Relaxed surfaces of ZrCuSiAs (P4/nmm)

Miller indices refer to the conventional cell with roughly a = 3.7 Å, c = 9.7 Å. A slab's termination, or an adsorbate's site, needn't be the most stable one. Unless it was free, the lattice is the bulk crystal's, which may come from another functional.

A (102) slab with S added as an adsorbate (As12Cu12SSi12Zr12), relaxed in RPBE with the first 24 atoms held:
49
Lattice="7.3898 0 0 0 12.2527 0 0 0 22.3681" pbc="T T F"
Si 0.924 2.158 6.373
Si 4.619 2.158 6.373
Cu 0.924 8.335 6.415
Cu 4.619 8.335 6.415
As 0.924 5.906 6.55
As 4.619 5.906 6.55
Zr 0.924 11.735 6.632
Zr 4.619 11.735 6.632
As 2.771 9.78 7.014
As 6.466 9.78 7.014
Zr 2.771 4.029 7.654
Zr 6.466 4.029 7.654
Cu 2.771 7.153 7.697
Cu 6.466 7.153 7.697
Si 2.771 1.216 7.774
Si 6.466 1.216 7.774
Cu 0.924 6.102 9.15
Cu 4.619 6.102 9.15
Zr 0.924 9.416 9.236
Zr 4.619 9.416 9.236
Si 0.924 0.013 9.282
Si 4.619 0.013 9.282
As 0.924 3.575 9.644
As 4.619 3.575 9.644
As 2.771 7.545 10.195
As 6.466 7.546 10.216
Zr 2.771 1.717 10.628
Zr 6.466 1.726 10.619
Si 2.771 11.131 10.593
Si 6.466 11.127 10.58
Cu 2.771 5.017 10.708
Cu 6.466 5.027 10.721
Si 0.933 9.928 12.064
Si 4.61 9.928 12.064
Cu 0.925 3.987 12.171
Cu 4.617 3.987 12.171
Zr 0.951 7.099 12.192
Zr 4.591 7.099 12.192
As 0.936 1.359 12.831
As 4.606 1.359 12.831
As 2.771 5.232 13.316
As 6.466 5.222 13.323
Zr 2.771 11.646 13.269
Zr 6.466 11.665 13.289
Si 6.466 8.882 13.405
Cu 2.771 2.799 13.477
Cu 6.466 2.79 13.453
Si 2.771 8.947 13.46
S 6.466 10.103 15.213

A (102) slab with S added as an adsorbate (As12Cu12SSi12Zr12), relaxed in RPBE with the first 24 atoms held:
49
Lattice="7.3898 0 0 0 12.2527 0 0 0 22.3681" pbc="T T F"
Si 0.924 2.158 6.373
Si 4.619 2.158 6.373
Cu 0.924 8.335 6.415
Cu 4.619 8.335 6.415
As 0.924 5.906 6.55
As 4.619 5.906 6.55
Zr 0.924 11.735 6.632
Zr 4.619 11.735 6.632
As 2.771 9.78 7.014
As 6.466 9.78 7.014
Zr 2.771 4.029 7.654
Zr 6.466 4.029 7.654
Cu 2.771 7.153 7.697
Cu 6.466 7.153 7.697
Si 2.771 1.216 7.774
Si 6.466 1.216 7.774
Cu 0.924 6.102 9.15
Cu 4.619 6.102 9.15
Zr 0.924 9.416 9.236
Zr 4.619 9.416 9.236
Si 0.924 0.013 9.282
Si 4.619 0.013 9.282
As 0.924 3.575 9.644
As 4.619 3.575 9.644
As 2.77 7.552 10.198
As 6.467 7.552 10.198
Zr 2.781 1.713 10.629
Zr 6.456 1.713 10.629
Si 2.765 11.125 10.631
Si 6.473 11.125 10.631
Cu 2.772 5.025 10.714
Cu 6.465 5.025 10.714
Si 0.924 9.927 12.078
Cu 0.924 3.997 12.188
Cu 4.619 3.975 12.183
Zr 0.924 7.111 12.189
Zr 4.619 7.131 12.179
Si 4.619 9.928 12.164
As 0.924 1.408 12.633
As 4.619 1.302 12.907
As 2.774 5.231 13.311
As 6.463 5.231 13.311
Cu 2.778 2.789 13.446
Cu 6.459 2.789 13.446
Si 2.766 8.912 13.443
Si 6.471 8.912 13.443
Zr 2.619 11.659 13.448
Zr 6.618 11.659 13.448
S 0.924 11.546 15.274
